Relaxed structures: ZnN6

A uniaxial stress strained ZnN6 along [100]. Positive strain is tensile. The atoms and the rest of the lattice relaxed, so that the only stress is the imposed one.

ZnN6 (C2), +1% uniaxial strain along [100], relaxed in r2SCAN (doubtful: two programs disagree under PBEsol):
{"group": "C2", "cell": {"a": 11.075, "b": 5.601, "c": 7.141, "beta": 116.84}, "sites": [["N", "2a", 0, 0.43, 0], ["N", "2a", 0, 0.6323, 0], ["N", "2a", 0, 0.8505, 0], ["N", "2b", 0, 0.1735, 0.5], ["N", "4c", 0.0846, 0.1828, 0.6728], ["N", "4c", 0.1551, 0.6656, 0.4951], ["N", "4c", 0.1877, 0.6802, 0.67], ["N", "4c", 0.2199, 0.7006, 0.8564], ["Zn", "4c", 0.1409, 0.9939, 0.932]]}

ZnN6 (C2), +1% uniaxial strain along [100], relaxed in PBEsol (doubtful: two programs disagree under PBEsol):
{"group": "C2", "cell": {"a": 11.15, "b": 5.545, "c": 7.067, "beta": 114.91}, "sites": [["N", "2a", 0, 0.4259, 0], ["N", "2a", 0, 0.6316, 0], ["N", "2a", 0, 0.8523, 0], ["N", "2b", 0, 0.1705, 0.5], ["N", "4c", 0.0832, 0.1801, 0.6702], ["N", "4c", 0.1623, 0.662, 0.4987], ["N", "4c", 0.1934, 0.6799, 0.674], ["N", "4c", 0.2239, 0.7047, 0.8605], ["Zn", "4c", 0.1405, 0.9995, 0.9317]]}

ZnN6 (C2), +1% uniaxial strain along [100], relaxed in r2SCAN+rVV10:
{"group": "C2", "cell": {"a": 10.913, "b": 5.531, "c": 7.027, "beta": 116.58}, "sites": [["N", "2a", 0, 0.4189, 0], ["N", "2a", 0, 0.6238, 0], ["N", "2a", 0, 0.8444, 0], ["N", "2b", 0, 0.1805, 0.5], ["N", "4c", 0.0877, 0.1897, 0.6735], ["N", "4c", 0.1545, 0.6671, 0.4838], ["N", "4c", 0.1871, 0.6809, 0.6613], ["N", "4c", 0.219, 0.7004, 0.8502], ["Zn", "4c", 0.1415, 0.9944, 0.9329]]}

ZnN6 (C2), +2% uniaxial strain along [100], relaxed in r2SCAN (doubtful: two programs disagree under PBEsol):
{"group": "C2", "cell": {"a": 11.186, "b": 5.565, "c": 7.096, "beta": 116.33}, "sites": [["N", "2a", 0, 0.427, 0], ["N", "2a", 0, 0.6306, 0], ["N", "2a", 0, 0.8502, 0], ["N", "2b", 0, 0.1738, 0.5], ["N", "4c", 0.0844, 0.183, 0.6719], ["N", "4c", 0.1553, 0.6659, 0.4935], ["N", "4c", 0.1882, 0.6805, 0.6693], ["N", "4c", 0.2207, 0.7013, 0.8567], ["Zn", "4c", 0.1405, 0.9949, 0.933]]}

ZnN6 (C2), +2% uniaxial strain along [100], relaxed in PBEsol (doubtful: two programs disagree under PBEsol):
{"group": "C2", "cell": {"a": 11.266, "b": 5.511, "c": 7.024, "beta": 114.46}, "sites": [["N", "2a", 0, 0.4231, 0], ["N", "2a", 0, 0.63, 0], ["N", "2a", 0, 0.8521, 0], ["N", "2b", 0, 0.1704, 0.5], ["N", "4c", 0.0832, 0.1799, 0.6692], ["N", "4c", 0.1631, 0.6625, 0.4973], ["N", "4c", 0.1942, 0.6804, 0.6734], ["N", "4c", 0.2247, 0.7053, 0.8608], ["Zn", "4c", 0.1402, 0.0003, 0.9327]]}

ZnN6 (C2), +2% uniaxial strain along [100], relaxed in r2SCAN+rVV10:
{"group": "C2", "cell": {"a": 11.023, "b": 5.493, "c": 6.955, "beta": 115.68}, "sites": [["N", "2a", 0, 0.4157, 0], ["N", "2a", 0, 0.6221, 0], ["N", "2a", 0, 0.8441, 0], ["N", "2b", 0, 0.1805, 0.5], ["N", "4c", 0.0876, 0.1897, 0.6716], ["N", "4c", 0.1552, 0.6669, 0.4815], ["N", "4c", 0.1882, 0.6812, 0.6602], ["N", "4c", 0.2204, 0.7015, 0.8504], ["Zn", "4c", 0.1414, 0.996, 0.9341]]}

ZnN6 (C2), +3% uniaxial strain along [100], relaxed in r2SCAN:
{"group": "C2", "cell": {"a": 11.293, "b": 5.535, "c": 7.05, "beta": 115.8}, "sites": [["N", "2a", 0, 0.4247, 0], ["N", "2a", 0, 0.6295, 0], ["N", "2a", 0, 0.8502, 0], ["N", "2b", 0, 0.1736, 0.5], ["N", "4c", 0.0843, 0.1827, 0.6707], ["N", "4c", 0.156, 0.6659, 0.4924], ["N", "4c", 0.189, 0.6808, 0.6688], ["N", "4c", 0.2216, 0.7021, 0.8571], ["Zn", "4c", 0.1403, 0.9959, 0.934]]}

ZnN6 (C2), +3% uniaxial strain along [100], relaxed in PBEsol:
{"group": "C2", "cell": {"a": 11.377, "b": 5.478, "c": 6.981, "beta": 114.03}, "sites": [["N", "2a", 0, 0.4202, 0], ["N", "2a", 0, 0.6284, 0], ["N", "2a", 0, 0.8518, 0], ["N", "2b", 0, 0.1705, 0.5], ["N", "4c", 0.083, 0.18, 0.6682], ["N", "4c", 0.1643, 0.6631, 0.4959], ["N", "4c", 0.1952, 0.681, 0.6727], ["N", "4c", 0.2254, 0.7058, 0.8609], ["Zn", "4c", 0.1399, 0.001, 0.9336]]}

ZnN6 (C2), +3% uniaxial strain along [100], relaxed in r2SCAN+rVV10:
{"group": "C2", "cell": {"a": 11.131, "b": 5.46, "c": 6.877, "beta": 114.75}, "sites": [["N", "2a", 0, 0.4129, 0], ["N", "2a", 0, 0.6206, 0], ["N", "2a", 0, 0.8439, 0], ["N", "2b", 0, 0.1803, 0.5], ["N", "4c", 0.0877, 0.1893, 0.6695], ["N", "4c", 0.1565, 0.6666, 0.479], ["N", "4c", 0.1896, 0.6814, 0.6589], ["N", "4c", 0.2219, 0.7026, 0.8505], ["Zn", "4c", 0.1414, 0.9975, 0.9353]]}

ZnN6 (C2), +3% uniaxial strain along [100], other dimensions held, relaxed in r2SCAN:
{"group": "C2", "cell": {"a": 11.304, "b": 5.633, "c": 7.227, "beta": 118.01}, "sites": [["N", "2a", 0, 0.4353, 0], ["N", "2a", 0, 0.6364, 0], ["N", "2a", 0, 0.8538, 0], ["N", "2b", 0, 0.1701, 0.5], ["N", "4c", 0.0834, 0.1793, 0.6741], ["N", "4c", 0.1508, 0.6673, 0.4986], ["N", "4c", 0.1847, 0.6808, 0.6731], ["N", "4c", 0.2188, 0.6998, 0.8595], ["Zn", "4c", 0.1399, 0.9913, 0.933]]}

ZnN6 (C2), +3% uniaxial strain along [100], other dimensions held, relaxed in PBEsol:
{"group": "C2", "cell": {"a": 11.377, "b": 5.579, "c": 7.147, "beta": 116.02}, "sites": [["N", "2a", 0, 0.4319, 0], ["N", "2a", 0, 0.6363, 0], ["N", "2a", 0, 0.8561, 0], ["N", "2b", 0, 0.1664, 0.5], ["N", "4c", 0.082, 0.1759, 0.6714], ["N", "4c", 0.1576, 0.6636, 0.5024], ["N", "4c", 0.1903, 0.6805, 0.6774], ["N", "4c", 0.2229, 0.7039, 0.8639], ["Zn", "4c", 0.1396, 0.9971, 0.9329]]}

ZnN6 (C2), +3% uniaxial strain along [100], other dimensions held, relaxed in r2SCAN+rVV10:
{"group": "C2", "cell": {"a": 11.14, "b": 5.565, "c": 7.129, "beta": 118.0}, "sites": [["N", "2a", 0, 0.4243, 0], ["N", "2a", 0, 0.628, 0], ["N", "2a", 0, 0.8477, 0], ["N", "2b", 0, 0.1773, 0.5], ["N", "4c", 0.0866, 0.1864, 0.6752], ["N", "4c", 0.1503, 0.6693, 0.488], ["N", "4c", 0.184, 0.6817, 0.6649], ["N", "4c", 0.2176, 0.6992, 0.8534], ["Zn", "4c", 0.1402, 0.9911, 0.9337]]}
